Relaxed crystal structures

Sc4SiS3 (I4/mmm), relaxed in r2SCAN:
{"group": "I4/mmm", "cell": {"a": 5.274, "c": 10.594}, "sites": [["Sc", "4c", 0, 0.5, 0], ["Sc", "4e", 0, 0, 0.2463], ["Si", "2a", 0, 0, 0], ["S", "2b", 0, 0, 0.5], ["S", "4d", 0, 0.5, 0.25]]}

Sc4SiS3 (I4/mmm), relaxed in revTPSS:
{"group": "I4/mmm", "cell": {"a": 5.256, "c": 10.55}, "sites": [["Sc", "4c", 0, 0.5, 0], ["Sc", "4e", 0, 0, 0.2473], ["Si", "2a", 0, 0, 0], ["S", "2b", 0, 0, 0.5], ["S", "4d", 0, 0.5, 0.25]]}
